Relaxed surfaces of Bi3AsTe3 (P21/m)

Miller indices refer to the conventional cell with roughly a = 8.9 Å, b = 4.4 Å, c = 12.8 Å, beta = 92.6°. A slab's termination, or an adsorbate's site, needn't be the most stable one. Unless it was free, the lattice is the bulk crystal's, which may come from another functional.

A (001) slab (2 As, 6 Bi and 6 Te atoms), relaxed in r2SCAN+rVV10 with the first 8 atoms held:
14
Lattice="4.3351 0 0 0 8.8109 0 0 0 23.8036" pbc="T T F"
Bi 1.084 5.492 10.182
Bi 1.084 0.863 10.334
Te 3.251 3.387 10.27
As 3.251 7.789 10.352
As 1.084 1.151 13.452
Te 1.084 5.553 13.533
Bi 3.251 8.077 13.47
Bi 3.251 3.448 13.622
Te 1.084 5.633 7.246
Te 1.084 1.319 7.444
Bi 3.251 7.862 7.522
Bi 1.084 1.078 16.282
Te 3.251 7.621 16.36
Te 3.251 3.307 16.557

A (001) slab (2 As, 6 Bi and 6 Te atoms), relaxed in r2SCAN+rVV10 with the first 6 atoms held:
14
Lattice="4.3351 0 0 0 8.8109 0 0 0 23.6099" pbc="T T F"
Bi 1.084 1.114 10.216
Te 3.251 7.614 10.224
Te 3.251 3.333 10.352
Te 1.084 5.478 13.258
Te 1.084 1.197 13.386
Bi 3.251 7.697 13.394
Te 1.084 5.488 6.917
As 1.084 1.128 7.357
Bi 3.251 8.097 7.383
Bi 3.251 3.517 7.462
Bi 1.084 5.294 16.148
Bi 1.084 0.714 16.227
As 3.251 7.683 16.253
Te 3.251 3.323 16.692
